Relaxed structures: I-42d SiO2(101) on P212121 As2O5(101)

4 cells of SiO2(101) on 1 of As2O5(101), with [10-1] along [010]; the film is strained by +0.5% and −3.5% in the plane and +0.6% along its normal. The learned potential PET-MAD placed the film on the substrate, for up to three pairs of terminations. DFT then relaxed up to 6 Å on each side of the interface, with the rest of the substrate held and the rest of the film rigid, and the same atoms of each slab alone.

The interface (40 As, 180 O and 40 Si atoms), relaxed in r2SCAN+rVV10:
260
Lattice="8.477 0 0 0 9.8183 0 0 0 56" pbc="T T F"
As 1.404 9.415 6.957
O 1.813 1.319 7.273
O 5.272 8.39 7.298
O 7.635 3.137 7.379
O 4.232 0.938 8.044
O 8.443 9.268 8.04
O 2.526 8.623 8.091
O 1.896 3.56 8.296
As 4.225 9.027 8.324
As 2.942 2.106 8.391
O 4.34 3.249 8.421
O 6.393 6.059 8.363
O 4.961 5.98 8.472
As 0.158 3.443 8.587
O 0.06 4.979 9.376
As 4.604 4.565 9.478
As 8.228 8.951 9.701
O 0.106 2.148 9.771
O 6.617 9.401 9.941
O 2.72 1.589 10.005
O 8.396 7.29 10.024
O 4.175 8.697 10.017
As 7.144 5.91 10.058
O 6.1 4.337 10.209
O 3.306 4.872 10.484
O 0.942 9.674 10.642
O 5.849 6.895 10.811
As 1.25 1.683 11.069
As 5.539 8.612 11.23
O 1.542 3.382 11.606
O 5.129 0.58 11.652
O 7.606 5.354 11.724
O 4.192 2.954 12.047
O 8.257 1.602 12.138
As 2.944 4.275 12.27
O 1.901 5.788 12.329
O 2.308 0.93 12.376
O 4.268 8.068 12.443
O 6.918 8.707 12.389
As 3.958 1.348 12.575
O 4.421 5.242 12.813
As 0.28 5.743 12.85
As 4.519 6.768 13.528
O 0.182 7.269 13.565
As 8.197 1.344 13.803
O 0.039 4.415 13.9
O 6.565 1.788 14.042
O 2.683 3.81 13.987
O 6.151 6.72 14.029
As 7.186 8.237 14.111
O 4.056 1.098 14.241
O 8.438 9.553 14.326
O 0.924 2.098 14.705
O 3.315 7.101 14.655
O 5.794 9.145 14.782
As 1.291 3.865 15.114
As 5.529 1.015 15.35
O 1.555 5.554 15.682
O 5.162 2.783 15.759
O 7.553 7.598 15.809
O 4.2 5.146 16.138
O 8.294 3.783 16.223
O 2.326 3.093 16.422
As 2.948 6.462 16.353
O 1.912 7.979 16.435
O 6.922 1.07 16.477
O 4.277 0.465 16.564
As 3.958 3.537 16.661
O 4.421 7.43 16.899
As 0.28 7.931 16.936
As 4.519 8.956 17.614
O 0.182 9.457 17.652
As 8.197 3.532 17.89
O 0.039 6.603 17.986
O 6.565 3.976 18.128
O 2.683 5.998 18.073
O 6.151 8.909 18.115
As 7.186 0.607 18.197
O 4.056 3.286 18.328
O 8.438 1.923 18.413
O 3.315 9.289 18.741
O 0.924 4.286 18.791
O 5.794 1.515 18.868
As 1.291 6.053 19.201
As 5.529 3.203 19.436
O 5.162 4.971 19.845
O 1.555 7.742 19.768
O 7.553 9.787 19.896
O 4.2 7.334 20.224
O 8.294 5.971 20.309
As 2.948 8.65 20.439
O 1.912 0.348 20.521
O 2.326 5.281 20.508
O 6.922 3.259 20.563
O 4.277 2.653 20.65
As 3.958 5.725 20.747
As 0.28 0.301 21.023
O 4.421 9.618 20.985
As 4.519 1.326 21.7
O 0.182 1.827 21.738
As 8.124 5.732 21.965
O 6.448 6.065 22.048
O 2.663 7.988 22.047
O 0.063 8.826 22.108
O 6.187 1.275 22.172
As 7.204 2.791 22.22
O 4.01 5.279 22.378
O 8.448 4.112 22.456
O 3.534 1.829 22.992
O 0.7 6.546 22.991
O 5.901 3.616 23.067
As 1.397 8.251 23.261
O 1.855 0.123 23.536
As 5.45 5.413 23.457
O 5.06 7.051 23.925
O 4.456 9.406 23.913
O 7.965 1.776 24.245
O 7.066 5.578 24.307
O 2.418 7.363 24.443
As 3.2 0.775 24.522
O 0.132 8.602 24.634
O 4.362 4.64 24.77
As 3.947 8.04 24.926
O 2.1 2.043 25.35
O 4.582 1.763 25.351
As 0.414 2.292 25.5
As 4.892 3.353 25.743
O 0.51 4.031 25.656
O 6.608 3.364 25.79
As 7.513 4.959 25.805
O 3.094 9.438 25.847
As 8.276 7.883 26.084
O 0.228 6.243 26.224
O 6.596 8.089 26.169
O 4.217 7.173 26.399
O 6.179 5.509 26.754
O 0.038 1.952 27.174
O 4.384 3.657 27.335
As 5.633 7.189 27.49
O 0.515 8.555 27.497
O 5.176 8.71 28.199
O 6.262 1.372 28.388
Si 7.545 2.363 28.479
O 6.863 3.847 28.527
Si 5.314 4.501 28.459
O 7.149 6.961 28.453
O 4.84 6.081 28.581
Si 8.24 8.034 28.911
Si 5.955 9.783 29.107
O 7.443 9.27 29.573
O 0.015 2.154 29.788
O 4.609 4.078 29.858
O 0.754 7.324 29.942
O 4.974 0.191 30.357
Si 0.355 1.821 31.348
Si 4.721 3.969 31.446
Si 0.583 6.79 31.473
O 1.551 0.741 31.555
O 5.71 2.719 31.624
O 5.655 7.793 31.597
O 1.688 5.64 31.675
Si 4.733 9.103 31.672
O 7.632 6.158 31.891
O 3.223 8.631 31.895
O 7.589 1.076 32.071
O 0.715 3.193 32.149
O 3.28 3.576 32.051
O 5.245 5.272 32.277
O 0.75 8.094 32.407
Si 1.895 4.258 32.487
Si 6.188 6.57 32.498
Si 1.86 9.263 32.48
Si 6.155 1.553 32.617
O 5.174 0.287 32.859
O 6.237 2.227 34.051
O 1.999 4.682 34.051
O 6.237 7.136 34.051
O 1.999 9.591 34.051
Si 6.323 1.716 35.576
Si 2.084 4.171 35.576
Si 6.323 6.625 35.576
Si 2.084 9.08 35.576
O 7.4 0.522 35.67
O 3.162 2.977 35.67
O 7.4 5.431 35.67
O 3.162 7.886 35.67
O 4.922 1.113 36.092
O 0.683 3.567 36.092
O 4.922 6.022 36.092
O 0.683 8.476 36.092
O 2.445 0.521 36.52
O 6.683 2.976 36.52
O 2.445 5.43 36.52
O 6.683 7.885 36.52
Si 3.523 1.716 36.611
Si 7.761 4.17 36.611
Si 3.523 6.625 36.611
Si 7.761 9.08 36.611
O 3.614 2.227 38.136
O 7.853 4.682 38.136
O 3.614 7.136 38.136
O 7.853 9.591 38.136
Si 3.699 1.716 39.662
Si 7.938 4.171 39.662
Si 3.699 6.625 39.662
Si 7.938 9.08 39.662
O 4.777 0.522 39.755
O 0.538 2.977 39.755
O 4.777 5.431 39.755
O 0.538 7.886 39.755
O 2.298 1.113 40.177
O 6.537 3.567 40.177
O 2.298 6.022 40.177
O 6.537 8.476 40.177
O 8.298 0.521 40.605
O 4.06 2.976 40.605
O 8.298 5.43 40.605
O 4.06 7.885 40.605
Si 0.899 1.716 40.696
Si 5.138 4.17 40.696
Si 0.899 6.625 40.696
Si 5.138 9.08 40.696
O 0.991 2.227 42.222
O 5.229 4.682 42.222
O 0.991 7.136 42.222
O 5.229 9.591 42.222
Si 5.196 4.023 43.683
Si 5.196 8.932 43.683
Si 0.961 1.815 43.773
O 6.133 2.728 43.801
Si 0.961 6.725 43.773
O 6.133 7.637 43.801
O 2.106 0.7 43.997
O 2.106 5.609 43.997
O 3.708 3.538 44.091
O 3.708 8.447 44.091
O 8.066 1.118 44.235
O 8.066 6.027 44.235
O 1.229 3.144 44.682
Si 2.411 4.233 44.747
O 1.229 8.053 44.682
Si 2.411 9.142 44.747
O 5.612 0.259 44.764
Si 6.624 1.554 44.809
O 5.612 5.168 44.764
Si 6.624 6.463 44.809
O 6.708 2.029 46.325
O 2.82 4.678 46.294
O 6.708 6.938 46.325
O 2.82 9.587 46.294
Si 4.171 4.329 47.058
Si 4.171 9.238 47.058
O 4.39 2.79 47.207
O 4.39 7.699 47.207
O 5.182 0.435 47.657
Si 5.827 1.99 47.72
O 5.182 5.344 47.657
Si 5.827 6.899 47.72
O 6.402 2.523 49.021
O 6.402 7.432 49.021

The strained slab of I-42d SiO2(101) alone (80 O and 40 Si atoms), relaxed in r2SCAN+rVV10:
120
Lattice="8.477 0 0 0 9.8183 0 0 0 35.84" pbc="T T F"
O 5.046 9.675 7.023
O 6.699 6.254 7.78
Si 5.611 9.719 8.426
O 7.021 8.831 8.776
O 7.045 3.959 8.858
Si 6.073 5.25 8.92
O 6.092 1.415 9.032
Si 7.283 7.293 8.975
Si 6.991 2.545 9.583
O 4.715 4.574 9.593
O 0.262 6.978 9.666
O 4.64 9.251 9.706
O 0.026 2.159 9.953
O 6.312 6.424 10.043
O 6.097 2.998 11.206
Si 4.82 4.237 11.184
Si 0.586 6.61 11.224
O 1.718 5.447 11.328
Si 4.823 9.101 11.269
O 1.715 0.569 11.376
Si 0.559 1.67 11.4
O 6.07 8.173 11.676
O 3.495 3.601 11.821
O 5.045 0.729 12.014
O 0.994 7.939 12.032
O 3.494 8.499 11.958
O 7.695 1.059 12.092
O 5.246 5.446 12.145
O 7.793 6.052 12.057
O 1.001 2.987 12.209
Si 2.047 4.206 12.312
Si 6.318 6.692 12.293
Si 2.053 9.101 12.312
Si 6.248 1.695 12.355
O 6.215 2.234 13.852
O 1.976 4.689 13.852
O 6.215 7.143 13.852
O 1.976 9.598 13.852
Si 6.3 1.723 15.378
Si 2.062 4.178 15.378
Si 6.3 6.633 15.378
Si 2.062 9.087 15.378
O 7.377 0.529 15.472
O 3.139 2.984 15.472
O 7.377 5.438 15.472
O 3.139 7.893 15.472
O 4.899 1.12 15.893
O 0.661 3.575 15.893
O 4.899 6.029 15.893
O 0.661 8.484 15.893
O 2.422 0.528 16.321
O 6.66 2.983 16.321
O 2.422 5.437 16.321
O 6.66 7.892 16.321
Si 3.5 1.723 16.413
Si 7.739 4.178 16.413
Si 3.5 6.632 16.413
Si 7.739 9.087 16.413
O 3.592 2.234 17.938
O 7.83 4.689 17.938
O 3.592 7.143 17.938
O 7.83 9.598 17.938
Si 3.677 1.723 19.463
Si 7.915 4.178 19.463
Si 3.677 6.633 19.463
Si 7.915 9.087 19.463
O 4.754 0.529 19.557
O 0.515 2.984 19.557
O 4.754 5.438 19.557
O 0.515 7.893 19.557
O 2.276 1.12 19.979
O 6.514 3.575 19.979
O 2.276 6.029 19.979
O 6.514 8.484 19.979
O 8.276 0.528 20.407
O 4.037 2.983 20.407
O 8.276 5.437 20.407
O 4.037 7.892 20.407
Si 0.877 1.723 20.498
Si 5.115 4.178 20.498
Si 0.877 6.632 20.498
Si 5.115 9.087 20.498
O 0.968 2.234 22.023
O 5.207 4.689 22.023
O 0.968 7.143 22.023
O 5.207 9.598 22.023
Si 5.173 4.03 23.485
Si 5.173 8.939 23.485
Si 0.938 1.823 23.575
O 6.111 2.735 23.603
Si 0.938 6.732 23.575
O 6.111 7.644 23.603
O 2.083 0.707 23.799
O 2.083 5.616 23.799
O 3.685 3.546 23.893
O 3.685 8.455 23.893
O 8.043 1.125 24.037
O 8.043 6.034 24.037
O 1.207 3.151 24.484
Si 2.388 4.24 24.549
O 1.207 8.061 24.484
Si 2.388 9.149 24.549
O 5.59 0.266 24.565
Si 6.601 1.561 24.61
O 5.59 5.175 24.565
Si 6.601 6.47 24.61
O 6.686 2.036 26.127
O 2.797 4.685 26.096
O 6.686 6.945 26.127
O 2.797 9.594 26.096
Si 4.148 4.336 26.86
Si 4.148 9.245 26.86
O 4.367 2.797 27.009
O 4.367 7.706 27.009
O 5.159 0.442 27.458
Si 5.805 1.997 27.521
O 5.159 5.351 27.458
Si 5.805 6.906 27.521
O 6.379 2.53 28.823
O 6.379 7.439 28.823
